Relaxed point defects in CdBeTe2 (Pna21)

Each is one defect in a periodic cell, named by the atoms that it adds and removes. Nearby atoms may have rearranged, and its site needn't be the most stable one. Unless it was free, the lattice is the bulk crystal's, which may come from another functional.

As in place of one Te atom (AsBe12Cd12Te23, charge +1), relaxed in r2SCAN+rVV10:
48
Lattice="-7.3258 0 7.0442 0 -8.611 7.0442 7.3258 8.611 7.0442" pbc="T T T"
Cd -0.414 -1.082 3.538
As 1.441 0.586 4.425
Te -3.071 -0.857 4.578
Te 0.389 -3.553 4.652
Cd 0.798 1.043 6.946
Be -3.082 -1.074 7.016
Be 0.533 -3.255 7.081
Cd 4.314 3.228 7.066
Te -4.409 -3.016 7.748
Te -0.745 -1.259 7.723
Te 2.882 5.553 7.751
Te 6.567 7.295 7.79
Te -4.066 0.903 8.046
Te -0.441 -5.235 8.14
Te -0.372 3.349 8.105
Te 3.277 0.887 8.253
Be -0.909 -4.948 10.418
Be -4.109 1.291 10.407
Cd -4.416 -3.302 10.532
Cd -0.652 -1.017 10.489
Be -4.233 -7.604 10.569
Cd 2.978 -3.197 10.591
Be 6.746 3.115 10.601
Be -0.514 3.249 10.567
Cd 3.087 5.408 10.553
Be 3.076 1.067 10.67
Te -2.959 -5.622 11.307
Te 0.684 1.263 11.331
Te 4.393 3.012 11.292
Te -2.861 3.112 11.282
Te 0.352 -3.402 11.675
Te 4.079 -0.874 11.724
Te 0.505 5.181 11.652
Te -3.562 -0.845 11.779
Cd -6.686 -7.632 14.081
Cd -2.969 -5.316 14.117
Be 0.519 -3.234 14.147
Cd 0.619 1.066 14.143
Cd 4.275 3.233 14.076
Be 0.561 5.382 14.109
Be -3.175 -1.081 14.234
Be 4.207 -1.105 14.153
Te -4.456 -3.055 14.845
Te -0.796 -1.298 14.783
Te 3.226 0.866 15.183
Te -0.44 3.428 15.213
Cd -0.69 -1.14 17.606
Te 0.738 1.175 18.325

As in place of one Te atom (AsBe24Cd24Te47, charge -1), relaxed in r2SCAN+rVV10:
96
Lattice="-7.3258 -8.611 -7.0442 -7.3258 8.611 -7.0442 14.6516 0 -7.0442" pbc="T T T"
Cd 3.007 -3.254 -17.596
Cd -0.637 -1.051 -17.604
Be -4.192 1.092 -17.586
Be 3.132 1.09 -17.569
Te 0.783 1.282 -16.893
Te 0.414 -3.436 -16.516
Te -3.24 -0.892 -16.517
Te 4.089 -0.893 -16.503
Be 0.517 5.357 -14.252
Cd 4.342 -5.376 -14.067
Be 0.537 -3.227 -14.063
Be -10.456 -1.089 -14.064
Be -3.127 -1.092 -14.065
Cd -6.675 1.069 -14.094
Cd 0.656 1.073 -14.099
Cd -2.996 3.237 -14.101
Cd 4.307 3.244 -14.116
Be 4.216 -1.098 -14.045
Te -4.445 -3.047 -13.369
Te 2.881 -3.048 -13.36
Te -8.105 -1.265 -13.372
Te -0.777 -1.27 -13.372
Te 2.857 5.565 -13.407
Te 6.543 7.349 -13.372
Te 6.547 -1.273 -13.315
Te 3.227 -7.733 -12.997
Te -0.422 -5.207 -12.99
Te -11.419 0.878 -12.988
Te -4.094 0.88 -12.993
Te 3.24 0.881 -12.995
Te -7.761 3.418 -12.988
Te -0.421 3.422 -13.001
Te 6.89 3.418 -12.99
Te 6.908 -5.159 -12.945
Cd -4.327 -3.252 -10.562
Cd -7.98 -1.073 -10.561
Cd -0.658 -1.077 -10.567
Be -0.533 3.207 -10.558
Cd -4.327 5.362 -10.569
Cd 3.003 5.365 -10.608
Cd -0.651 7.526 -10.611
Be -7.867 -5.409 -10.536
Be -0.539 -5.407 -10.538
Cd 10.037 -3.282 -10.454
Cd 3.028 -3.24 -10.547
Cd 6.785 -1.338 -10.451
Be -4.207 1.078 -10.54
Be 3.136 1.067 -10.543
Be 10.432 1.068 -10.519
Be -7.883 3.206 -10.533
Be 6.793 3.182 -10.538
Be 6.856 -5.261 -10.443
Te 0.775 -7.362 -9.852
Te 4.453 -5.577 -9.851
Te 8.072 1.206 -9.872
Te 0.778 1.253 -9.856
Te -2.887 3.03 -9.851
Te 4.436 3.032 -9.851
Te -10.228 3.059 -9.868
Te -2.89 -5.582 -9.835
Te -6.551 1.26 -9.836
Te -6.907 -3.434 -9.471
Te 0.424 -3.431 -9.472
Te -3.243 -0.893 -9.463
Te 4.119 -0.881 -9.481
Te 11.376 -0.926 -9.484
Te -6.905 5.179 -9.469
Te 0.423 5.181 -9.473
Te -3.23 7.721 -9.474
As 7.698 -3.507 -9.41
Cd 7.973 1.042 -7.078
Cd 0.652 1.058 -7.052
Cd -6.691 -7.516 -7.02
Cd -3.037 -5.352 -7.022
Be -6.788 -3.205 -7.012
Be 0.533 -3.222 -7.019
Be -3.14 -1.103 -7.003
Be 4.202 -1.092 -7.038
Be 11.515 -1.098 -7.034
Cd -6.696 1.04 -7.024
Cd -3.018 3.23 -7.044
Cd 4.32 3.23 -7.045
Be -6.798 5.392 -7.016
Be 0.533 5.39 -7.024
Te 6.55 -1.294 -6.363
Te -4.453 -3.035 -6.271
Te 2.88 -3.045 -6.328
Te -0.782 -1.268 -6.325
Te -4.446 5.568 -6.32
Te -4.097 0.879 -5.938
Te 3.233 0.876 -5.947
Te -0.43 3.416 -5.946
Cd -0.691 -1.079 -3.513
Be 3.118 1.08 -3.495
Te 0.771 1.249 -2.793
Te -2.888 3.022 -2.791

As in place of one Te atom (AsBe24Cd24Te47, atomic moments summing to 0.6 μB), relaxed in r2SCAN+rVV10:
96
Lattice="-7.3258 -8.611 -7.0442 -7.3258 8.611 -7.0442 14.6516 0 -7.0442" pbc="T T T"
Cd 3.018 -3.237 -17.605
Cd -0.634 -1.05 -17.607
Be -4.163 1.097 -17.59
Be 3.138 1.102 -17.578
Te 0.789 1.281 -16.891
Te 0.43 -3.427 -16.521
Te -3.232 -0.892 -16.524
Te 4.1 -0.879 -16.51
Be 0.506 5.349 -14.233
Cd 4.351 -5.367 -14.071
Be 0.543 -3.224 -14.068
Be -10.451 -1.083 -14.072
Be -3.123 -1.09 -14.071
Be 4.221 -1.093 -14.055
Cd -6.672 1.07 -14.099
Cd 0.661 1.066 -14.094
Cd -2.995 3.236 -14.089
Cd 4.317 3.249 -14.108
Te -4.439 -3.041 -13.375
Te 2.89 -3.04 -13.368
Te -8.101 -1.261 -13.38
Te -0.773 -1.268 -13.375
Te 2.857 5.57 -13.413
Te 6.542 7.354 -13.372
Te 6.563 -1.266 -13.324
Te 3.24 -7.722 -12.997
Te -0.418 -5.2 -12.995
Te 6.924 -5.162 -12.956
Te -11.411 0.884 -12.991
Te -4.089 0.883 -12.997
Te 3.252 0.884 -13.001
Te -7.755 3.424 -12.995
Te -0.412 3.416 -12.997
Te 6.9 3.424 -12.998
Cd -4.315 -3.245 -10.571
Cd 3.027 -3.242 -10.562
Cd -7.968 -1.069 -10.574
Cd -0.659 -1.068 -10.572
Be 3.174 1.066 -10.554
Be -0.508 3.205 -10.555
Cd -4.307 5.365 -10.569
Cd 3 5.368 -10.608
Cd -0.629 7.538 -10.606
Be -7.85 -5.401 -10.545
Be -0.521 -5.397 -10.544
Be 6.888 -5.267 -10.468
Cd 10.067 -3.213 -10.502
Cd 6.845 -1.286 -10.481
Be -4.202 1.092 -10.548
Be 10.454 1.097 -10.531
Be -7.883 3.241 -10.545
Be 6.8 3.203 -10.548
Te 0.799 -7.347 -9.855
Te 0.809 1.239 -9.853
Te 8.093 1.226 -9.867
Te -2.869 3.031 -9.851
Te 4.447 3.039 -9.858
Te -10.259 3.095 -9.868
Te -2.879 -5.573 -9.84
Te 4.479 -5.557 -9.842
Te -6.564 1.278 -9.844
Te -6.896 -3.427 -9.478
Te 0.427 -3.418 -9.474
Te -3.248 -0.882 -9.468
Te 4.162 -0.904 -9.487
Te 11.386 -0.903 -9.486
Te -6.895 5.196 -9.473
Te 0.427 5.184 -9.474
Te -3.214 7.725 -9.482
As 7.699 -3.505 -9.401
Cd 0.659 1.066 -7.051
Cd 7.983 1.055 -7.068
Cd 4.326 3.241 -7.052
Cd -6.68 -7.523 -7.028
Cd -3.024 -5.357 -7.033
Be -6.787 -3.208 -7.029
Be 0.535 -3.215 -7.023
Be -3.139 -1.084 -7.013
Be 4.208 -1.094 -7.04
Be 11.511 -1.087 -7.035
Cd -6.681 1.051 -7.036
Cd -3.009 3.245 -7.049
Be -6.794 5.4 -7.021
Be 0.539 5.394 -7.027
Te 6.561 -1.286 -6.362
Te -4.447 -3.032 -6.291
Te 2.886 -3.042 -6.326
Te -0.779 -1.259 -6.332
Te -4.443 5.577 -6.326
Te 3.248 0.88 -5.957
Te -0.422 3.421 -5.952
Te -4.087 0.896 -5.944
Cd -0.674 -1.072 -3.527
Be 3.137 1.081 -3.505
Te 0.78 1.251 -2.799
Te -2.871 3.043 -2.793
